Relaxed structures: I4/mmm WSi2(101) on Pbcn Mo2C(101)

6 cells of WSi2(101) on 2 of Mo2C(101), with [11-1] along [1-1-1]; the film is strained by +4.0% and +0.9% in the plane and −0.8% along its normal. The learned potential PET-MAD placed the film on the substrate, for up to three pairs of terminations. DFT then relaxed up to 6 Å on each side of the interface, with the rest of the substrate held and the rest of the film rigid, and the same atoms of each slab alone.

The interface (28 C, 56 Mo, 48 Si and 24 W atoms), relaxed in r2SCAN+rVV10:
156
Lattice="6.0462 7.0287 0 -6.0462 7.0287 0 0 0 35.84" pbc="T T F"
C -2.17 8.551 6.533
C 3.876 8.551 6.533
Mo 2.272 2.809 6.678
Mo 2.272 9.838 6.678
Mo -0.677 2.997 6.753
C -0.713 5.011 6.807
Mo -0.677 10.025 6.753
C -0.713 12.04 6.807
Mo -0.863 7.04 7.196
Mo 5.183 7.04 7.196
Mo -3.642 7.233 7.317
Mo 2.405 7.233 7.317
Mo -2.313 4.959 8.219
Mo 3.733 4.959 8.219
Mo 0.727 4.918 8.335
Mo 0.727 11.947 8.335
C 2.268 3.468 8.551
C -5.32 6.984 8.554
C 0.726 6.984 8.554
C 2.268 10.497 8.551
Mo 0.693 2.04 8.791
Mo -2.253 9.009 8.826
Mo 3.794 9.009 8.826
Mo 0.693 9.069 8.791
Mo -3.767 6.823 10.01
Mo -0.76 6.833 10.046
Mo 2.279 6.823 10.01
Mo 5.286 6.833 10.046
C -0.75 1.877 10.324
C -2.28 5.369 10.277
C 3.767 5.369 10.277
C -0.75 8.906 10.324
Mo 2.281 3.92 10.598
Mo -0.728 3.964 10.571
Mo 2.281 10.949 10.598
Mo -0.728 10.993 10.571
Mo -2.286 8.772 11.748
Mo 3.76 8.772 11.748
Mo 0.737 1.71 11.785
Mo 0.737 8.739 11.785
C 0.74 3.792 12.045
C -3.763 7.306 12.045
C 2.284 7.306 12.045
C 0.74 10.821 12.045
Mo -2.286 5.84 12.343
Mo 3.76 5.84 12.343
Mo 0.737 5.874 12.306
Mo 0.737 12.902 12.306
Mo -0.728 3.657 13.522
Mo 2.294 3.707 13.485
Mo -0.756 10.685 13.514
Mo 2.277 10.695 13.486
C -0.719 5.75 13.793
C -2.271 9.245 13.803
C 3.763 9.241 13.767
C -0.755 12.761 13.785
Mo 5.303 7.806 13.986
Mo -3.725 7.776 14.083
Mo -0.711 7.844 14.106
Mo 2.287 7.774 14.114
Mo -2.291 5.619 15.183
Mo 0.788 5.629 15.28
Mo 3.817 5.613 15.314
Mo 0.679 12.585 15.278
C -5.325 7.667 15.445
C 2.293 4.173 15.539
C 2.264 11.179 15.5
Mo 0.74 2.709 15.733
C 0.772 7.695 15.65
Mo -2.275 2.656 15.782
Mo 0.726 9.779 15.849
Mo -2.238 9.758 15.851
Mo -3.919 7.292 16.912
Mo 5.239 7.563 16.874
C -2.187 6.109 17.147
Mo -0.69 7.588 17.14
Mo 2.314 7.592 17.169
C -0.669 2.517 17.256
Mo -0.753 4.527 17.307
Mo -3.634 4.562 17.527
Mo 2.31 4.703 17.536
C 3.825 6.113 17.521
C -0.871 9.63 17.481
Mo -0.712 11.674 17.735
Si -3.473 9.329 18.087
Si 0.894 9.747 18.39
Si 3.743 9.415 18.503
Si 0.56 1.023 18.874
Si 0.492 5.769 18.958
Si -2.492 6.757 18.998
W 4.3 6.915 19.587
W -1.565 9.093 19.741
W -4.698 5.795 19.763
W 1.244 3.359 19.868
W -1.731 4.503 19.938
W 1.299 7.934 19.877
Si -0.848 11.602 20.524
Si -0.862 2.185 20.676
Si 2.266 5.655 20.666
Si 2.204 10.36 20.704
Si -0.796 6.854 20.803
Si -3.802 8.081 20.755
Si -2.937 10.393 21.616
Si -3.016 5.699 21.74
Si 3.097 8.022 21.668
Si 0.06 9.218 21.706
Si 0.023 13.9 21.665
Si 0.043 4.541 21.769
W 3.963 5.707 22.631
W 0.891 11.566 22.634
W 0.92 2.199 22.677
W -2.104 3.352 22.706
W 0.938 6.878 22.714
W -2.103 8.065 22.699
Si 4.813 8.07 23.649
Si -1.241 10.414 23.644
Si 1.812 4.551 23.653
Si -1.237 5.732 23.677
Si -4.269 6.906 23.661
Si 1.788 9.244 23.656
Si -0.377 3.363 24.629
Si -3.4 4.535 24.629
Si 2.646 6.877 24.629
Si -0.377 8.049 24.629
Si -3.4 9.22 24.629
Si -0.377 12.735 24.629
W 0.492 1.043 25.584
W 3.515 4.557 25.584
W 0.492 5.729 25.584
W -2.531 6.9 25.584
W 3.515 9.243 25.584
W 0.492 10.415 25.584
Si 1.356 3.398 26.6
Si -1.667 4.57 26.6
Si -4.69 5.741 26.6
Si 4.379 6.913 26.6
Si 1.356 8.084 26.6
Si -1.667 9.256 26.6
Si -0.811 2.197 27.58
Si 2.212 5.711 27.58
Si -0.811 6.883 27.58
Si -3.835 8.054 27.58
Si 2.212 10.397 27.58
Si -0.811 11.569 27.58
W 0.062 4.575 28.467
W -2.961 5.747 28.467
W 3.085 8.09 28.467
W 0.062 9.261 28.467
W -2.961 10.432 28.467
W 0.062 13.947 28.467
Si 0.945 2.295 29.358
Si -2.078 3.466 29.358
Si 3.968 5.809 29.358
Si 0.945 6.98 29.358
Si -2.078 8.152 29.358
Si 0.945 11.666 29.358

The strained slab of I4/mmm WSi2(101) alone (48 Si and 24 W atoms), relaxed in r2SCAN+rVV10:
72
Lattice="6.0462 7.0287 0 -6.0462 7.0287 0 0 0 24" pbc="T T F"
Si 0.499 0.943 6.744
Si 3.523 4.457 6.744
Si 0.499 5.628 6.744
Si -2.524 6.8 6.744
Si 3.523 9.143 6.744
Si 0.5 10.314 6.744
W 1.395 3.345 7.672
W -1.628 4.516 7.672
W -4.651 5.687 7.672
W 4.418 6.859 7.672
W 1.395 8.03 7.672
W -1.628 9.202 7.672
Si -0.752 2.218 8.534
Si 2.272 5.732 8.534
Si -0.752 6.904 8.534
Si -3.775 8.075 8.534
Si 2.272 10.418 8.534
Si -0.752 11.59 8.534
Si 0.104 4.543 9.526
Si -2.92 5.714 9.526
Si 3.127 8.057 9.526
Si 0.104 9.229 9.526
Si -2.92 10.4 9.526
Si 0.104 13.914 9.526
W 0.971 2.205 10.546
W -2.052 3.377 10.546
W 3.995 5.719 10.546
W 0.971 6.891 10.546
W -2.052 8.062 10.546
W 0.971 11.577 10.546
Si 1.843 4.563 11.502
Si -1.18 5.734 11.502
Si -4.203 6.906 11.502
Si 4.867 8.077 11.502
Si 1.843 9.248 11.502
Si -1.18 10.42 11.502
Si -0.325 3.37 12.487
Si -3.348 4.541 12.487
Si 2.698 6.884 12.487
Si -0.325 8.055 12.487
Si -3.348 9.227 12.487
Si -0.325 12.741 12.487
W 0.544 1.049 13.441
W 3.567 4.564 13.441
W 0.544 5.735 13.441
W -2.479 6.907 13.441
W 3.567 9.25 13.441
W 0.544 10.421 13.441
Si 1.408 3.405 14.458
Si -1.615 4.576 14.458
Si -4.638 5.748 14.458
Si 4.431 6.919 14.458
Si 1.408 8.091 14.458
Si -1.615 9.262 14.458
Si -0.759 2.204 15.438
Si 2.264 5.718 15.438
Si -0.759 6.889 15.438
Si -3.782 8.061 15.438
Si 2.264 10.404 15.438
Si -0.759 11.575 15.438
W 0.114 4.582 16.325
W -2.909 5.753 16.325
W -5.932 6.925 16.325
W 3.137 8.096 16.325
W 0.114 9.268 16.325
W -2.909 10.439 16.325
Si 0.997 2.301 17.216
Si -2.026 3.473 17.216
Si 4.02 5.815 17.216
Si 0.997 6.987 17.216
Si -2.026 8.158 17.216
Si 0.997 11.673 17.216

The interface (28 C, 56 Mo, 48 Si and 24 W atoms), relaxed in r2SCAN+rVV10:
156
Lattice="6.0462 7.0287 0 -6.0462 7.0287 0 0 0 38.4" pbc="T T F"
C -2.142 8.5 7.629
C 3.904 8.5 7.629
Mo -0.73 2.897 7.8
C -0.682 4.933 7.838
Mo -0.73 9.925 7.8
C -0.682 11.961 7.838
Mo -0.766 6.962 8.174
Mo 5.28 6.962 8.174
Mo -3.564 7.22 8.315
Mo 2.482 7.22 8.315
Mo -2.325 4.948 9.239
Mo 3.721 4.948 9.239
C 2.249 3.489 9.439
Mo 0.752 4.888 9.366
C 2.249 10.518 9.439
Mo 0.752 11.917 9.366
C -5.286 6.982 9.531
C 0.76 6.982 9.531
Mo 0.732 2.062 9.749
Mo -2.307 9.091 9.745
Mo 0.732 9.091 9.749
Mo 3.739 9.091 9.745
Mo -3.772 6.817 10.983
Mo -0.761 6.837 11.014
Mo 2.274 6.817 10.983
Mo 5.285 6.837 11.014
C -0.757 1.879 11.251
C -2.269 5.366 11.264
C 3.777 5.366 11.264
C -0.757 8.908 11.251
Mo -0.702 3.959 11.517
Mo -0.702 10.988 11.517
Mo 2.293 3.913 11.59
Mo 2.293 10.941 11.59
Mo -2.286 8.772 12.714
Mo 3.76 8.772 12.714
Mo 0.737 1.71 12.751
Mo 0.737 8.739 12.751
C 0.74 3.792 13.011
C -3.763 7.306 13.011
C 2.284 7.306 13.011
C 0.74 10.821 13.011
Mo -2.286 5.84 13.309
Mo 3.76 5.84 13.309
Mo 0.737 5.874 13.272
Mo 0.737 12.902 13.272
Mo 2.274 10.681 14.422
Mo -0.716 3.621 14.5
Mo 2.279 3.639 14.485
Mo -0.748 10.663 14.511
C -0.723 5.72 14.742
C 3.758 9.217 14.704
C -2.288 9.217 14.78
C -0.769 12.743 14.774
Mo -0.721 7.805 14.998
Mo 5.307 7.798 15.039
Mo 2.281 7.749 15.083
Mo -3.784 7.771 15.077
Mo -2.278 5.563 16.157
Mo 0.76 5.559 16.228
Mo 3.726 5.632 16.247
Mo 0.662 12.623 16.26
C 2.201 11.207 16.407
C 0.777 7.643 16.541
C 2.257 4.115 16.551
C -5.295 7.682 16.576
Mo -2.312 2.748 16.689
Mo 0.632 2.751 16.757
Mo -2.293 9.665 16.847
Mo 0.744 9.732 16.818
Mo -0.89 7.427 17.799
Mo 5.24 7.593 17.962
Mo -3.813 7.471 18.076
C -2.277 6.013 18.187
Mo 2.143 7.348 18.16
C -0.846 2.582 18.294
C 3.795 5.995 18.333
C -0.833 9.548 18.345
Mo -3.817 4.684 18.446
Mo -0.692 4.593 18.479
Mo 2.39 4.479 18.592
Mo -0.717 11.611 18.627
Mo 3.201 9.48 19.179
Si 0.276 8.535 19.563
Mo -2.473 9.081 19.685
Si 1.042 1.315 20.126
Si 1.022 5.924 20.193
Si 4.068 7.053 20.227
Si 1.069 10.826 20.426
Si -2.051 4.849 20.476
W -1.063 2.457 21.22
W 1.892 3.618 21.255
W -4.067 6.032 21.251
W -1.02 7.114 21.251
W 1.946 8.296 21.29
W -1.089 11.866 21.292
Si 5.855 7.119 22.105
Si -0.177 4.761 22.189
Si 2.778 5.918 22.15
Si -3.199 8.35 22.16
Si -0.299 9.473 22.169
Si 2.811 10.622 22.241
Si -2.4 10.644 23.136
Si 0.661 2.441 23.173
Si -2.376 5.973 23.16
Si 0.645 7.123 23.182
Si 3.707 8.294 23.179
Si 0.663 11.842 23.161
W 4.537 5.94 24.142
W -4.532 7.12 24.141
W -1.502 3.583 24.153
W 1.52 4.771 24.167
W -1.508 8.274 24.15
W 1.515 9.449 24.151
Si -0.628 1.232 25.124
Si -3.657 4.757 25.135
Si -0.636 5.92 25.131
Si 2.391 7.092 25.125
Si -3.654 9.438 25.126
Si -0.635 10.608 25.116
Si 0.224 3.605 26.102
Si 3.247 4.776 26.102
Si -2.799 7.119 26.102
Si 0.224 8.29 26.102
Si 3.247 9.462 26.102
Si 0.224 12.976 26.102
W -1.93 4.753 27.056
W 1.093 5.925 27.056
W 4.116 7.096 27.056
W -4.954 8.268 27.056
W -1.93 9.439 27.056
W 1.093 10.611 27.056
Si -1.066 2.398 28.073
Si 1.957 3.569 28.073
Si -4.089 5.912 28.073
Si -1.066 7.084 28.073
Si 1.957 8.255 28.073
Si -1.066 11.77 28.073
Si -0.21 4.771 29.053
Si 2.813 5.942 29.053
Si 5.836 7.114 29.053
Si -3.234 8.285 29.053
Si -0.21 9.457 29.053
Si 2.813 10.628 29.053
W 0.663 2.392 29.94
W -2.36 5.907 29.94
W 0.663 7.078 29.94
W 3.686 8.25 29.94
W -2.36 10.592 29.94
W 0.663 11.764 29.94
Si -1.477 3.502 30.831
Si 1.546 4.673 30.831
Si 4.569 5.845 30.831
Si -4.5 7.016 30.831
Si -1.477 8.188 30.831
Si 1.546 9.359 30.831

The interface (28 C, 56 Mo, 48 Si and 24 W atoms), relaxed in r2SCAN+rVV10:
156
Lattice="6.0462 7.0287 0 -6.0462 7.0287 0 0 0 38.4" pbc="T T F"
Mo -2.553 5.167 7.512
Mo 3.493 5.167 7.512
Mo 2.345 3.003 8.317
C -0.711 5.082 8.321
C -2.245 8.597 8.303
C 3.801 8.597 8.303
Mo 2.345 10.032 8.317
C -0.711 12.111 8.321
Mo -0.698 2.973 8.403
Mo -0.698 10.002 8.403
Mo -3.634 7.131 8.873
Mo -0.861 7.107 8.887
Mo 2.413 7.131 8.873
Mo 5.185 7.107 8.887
Mo 0.67 4.881 9.901
Mo 0.67 11.909 9.901
Mo -2.255 4.874 9.987
Mo 3.791 4.874 9.987
C -5.281 6.957 10.188
C 0.766 6.957 10.188
C 2.231 3.448 10.277
C 2.231 10.476 10.277
Mo 0.66 2.024 10.456
Mo -2.287 9.006 10.54
Mo 3.759 9.006 10.54
Mo 0.66 9.053 10.456
Mo -3.767 6.833 11.676
Mo -0.728 6.814 11.7
Mo 2.279 6.833 11.676
Mo 5.319 6.814 11.7
C -0.75 1.864 11.999
C -2.28 5.397 12.014
C 3.766 5.397 12.014
C -0.75 8.893 11.999
Mo 2.284 3.93 12.295
Mo -0.743 3.953 12.266
Mo -0.743 10.982 12.266
Mo 2.284 10.958 12.295
Mo -2.286 8.772 13.434
Mo 3.76 8.772 13.434
Mo 0.737 1.71 13.471
Mo 0.737 8.739 13.471
C 0.74 3.792 13.732
C -3.763 7.306 13.732
C 2.284 7.306 13.732
C 0.74 10.821 13.732
Mo -2.265 5.861 14.012
Mo 0.739 5.875 13.994
Mo 0.746 12.903 14.026
Mo 3.766 5.84 14.051
Mo -0.717 3.635 15.232
Mo 2.321 3.711 15.161
Mo -0.709 10.68 15.234
Mo 2.301 10.679 15.195
C -2.277 9.249 15.445
C -0.731 5.724 15.489
C 3.779 9.233 15.515
C -0.739 12.751 15.536
Mo -0.713 7.844 15.703
Mo 2.275 7.786 15.741
Mo 5.326 7.81 15.714
Mo -3.729 7.735 15.811
Mo -2.364 5.603 16.84
Mo 0.774 5.538 16.934
Mo 3.749 5.554 17.026
Mo 0.751 12.566 17.025
C 0.775 7.664 17.208
C 2.24 4.13 17.256
C -5.254 7.616 17.255
C 2.268 11.145 17.285
Mo 0.734 2.668 17.403
Mo -2.322 9.761 17.458
Mo 0.676 9.798 17.454
Mo 3.626 9.629 17.598
Mo 2.345 7.423 18.567
Mo 5.273 7.449 18.644
Mo -0.71 7.606 18.6
C -0.743 2.536 18.81
C -2.143 6.11 18.766
Mo -3.78 7.428 18.824
Mo -0.783 4.566 19.081
C 3.607 5.969 19.134
C -0.634 9.609 19.052
Mo -1.022 11.643 19.516
Si -2.498 9.632 19.903
Si 1.286 12.282 19.92
Si 0.651 2.338 20.259
Si 3.714 8.408 20.429
Si 0.695 6.85 20.464
Si -2.424 5.864 20.59
W 2.913 5.986 21.241
W -0.054 0.085 21.258
W -0.239 9.229 21.266
W 2.92 10.595 21.362
W -0.1 4.666 21.484
W -3.218 8.097 21.559
Si -1.011 11.695 22.13
Si 2.081 3.558 22.198
Si 1.951 8.256 22.216
Si -0.983 2.384 22.294
Si -1.016 7.035 22.336
Si -4.113 5.825 22.371
Si 1.096 10.526 23.14
Si 4.157 7.046 23.195
Si -1.861 9.404 23.238
Si -1.903 4.694 23.297
Si 1.202 5.892 23.296
Si -4.948 8.232 23.311
W 3.321 4.723 24.206
W 0.279 8.24 24.248
W 3.287 9.403 24.229
W 0.225 12.901 24.213
W 0.282 3.545 24.271
W -2.749 7.044 24.296
Si -0.62 1.215 25.22
Si -3.646 4.718 25.216
Si -0.592 5.904 25.227
Si 2.438 7.088 25.212
Si -3.61 9.432 25.213
Si -0.593 10.583 25.206
Si -1.46 3.543 26.19
Si 1.564 4.714 26.19
Si 4.587 5.886 26.19
Si -4.483 7.057 26.19
Si -1.46 8.228 26.19
Si 1.564 9.4 26.19
W 0.695 2.394 27.144
W -2.328 5.908 27.144
W 0.695 7.08 27.144
W 3.718 8.251 27.144
W -2.328 10.594 27.144
W 0.695 11.765 27.144
Si -0.169 4.749 28.161
Si 2.854 5.921 28.161
Si 5.877 7.092 28.161
Si -3.193 8.264 28.161
Si -0.17 9.435 28.161
Si 2.854 10.607 28.161
Si -1.025 2.377 29.141
Si 1.998 3.548 29.141
Si -4.048 5.891 29.141
Si -1.025 7.062 29.141
Si 1.998 8.234 29.141
Si -1.025 11.748 29.141
W -1.899 4.755 30.028
W 1.124 5.926 30.028
W 4.148 7.098 30.028
W -4.922 8.269 30.028
W -1.899 9.441 30.028
W 1.124 10.612 30.028
Si 0.241 3.646 30.919
Si 3.265 4.817 30.919
Si -2.782 7.16 30.919
Si 0.242 8.331 30.919
Si 3.265 9.503 30.919
Si 0.242 13.017 30.919
